Crystal record: LuTiSbO6 (P312)

LuTiSbO6 was modelled from LaHfSbO6 (P312; itself a constructed crystal) by replacing La by Lu, then replacing Hf by Ti.

How was it computed?
We optimised the atoms and lattice with plane-wave r2SCAN in our DFT code, keeping the symmetry. We then ran the hybrid HSE06 (VASP) on the result. For comparison we relaxed it with PBEsol (our DFT code) and the machine-learned potential SevenNet-0.

Computing times, on virtual CPUs of a shared AMD EPYC server
Method | k-points | One run
r2SCAN (our DFT code) | 6×6×6 | 47 s on 1 CPU
PBEsol (our DFT code) | 6×6×6 | 23 s on 1 CPU
r2SCAN+D3(BJ) (our DFT code) | 6×6×6 | 25 s on 1 CPU
HISS (our DFT code) | 3×3×3 | 37 s on 1 CPU
HSE06 (VASP) | 3×3×3 | not given
HSE06+BSE (VASP) | 5×5×5 | not given
SevenNet-0 | n/a | under 1 s on 1 CPU
PBEsol+DMFT (w2dynamics) | 8×10×10 | not given
One run is the wall time to compute the 9-atom cell from scratch, at fixed geometry with those k-points, plus any analysis of its bands, orbitals and charges, which differs between methods. The time of a method with +BSE in its name includes its semilocal bands and screening, but not the run whose gap it borrows. DMFT's k-points and times are for primitive cells, which can have fewer atoms, and one run covers its bands and all the iterations of its loop.

Spin-orbit coupling is left out of the properties listed below, though the crystal holds Sb.

Where are the atoms?
The crystal is trigonal (P312). Its primitive cell in POSCAR format:
LuTiSbO6
1.0
5.1508 0 0
-2.5754 4.4607 0
0 0 4.754
O Sb Lu Ti
6 1 1 1
Direct
0.3563 0.998 0.2746
0.002 0.3584 0.2746
0.6416 0.6437 0.2746
0.002 0.6437 0.7254
0.6416 0.998 0.7254
0.3563 0.3584 0.7254
0.6667 0.3333 0.5
0 0 0
0.3333 0.6667 0.5

Lu has 6 O at 2.26 Å; Ti has 6 O at 1.97 Å; Sb has 6 O at 1.98 Å.

What is known of its stability?
At 0 K, r2SCAN finds no imaginary vibration at the zone centre.

What does the calculation predict?
Property | Method and value
Band gap (eV) | r2SCAN gives 3.31, HSE06 gives 4.55, PBEsol gives 2.79
Formation energy (eV/atom) | r2SCAN gives −2.819, PBEsol gives −2.627, SevenNet-0 gives −2.656
Volume per atom (Å³) | r2SCAN gives 12.14, PBEsol gives 12.10, SevenNet-0 gives 12.36
Mean static permittivity | r2SCAN gives 20.3, PBEsol gives 22.3
Bulk modulus (GPa) | PBEsol gives 163, SevenNet-0 gives 149
Harmonic-mean electron mass (m_e) | r2SCAN gives 1.002, PBEsol gives 0.778

In r2SCAN the gap is nearly direct; the valence edge is mainly O p; the conduction edge is mainly Ti d. Dynamical mean-field theory (PBEsol+DMFT in w2dynamics; U = 4.6 eV and J = 0.57 eV on Ti d; a static U of 8 eV on O p and 2 eV on Sb p; no 4f states) describes the paramagnet at 600 K. Such results depend on U and J, and a gap is typically 0.6 eV off. The paramagnet is an insulator, whose states are 1% Ti d just below the gap and 85% just above. It has a gap of about 4.5 eV and no large unscreened d moment.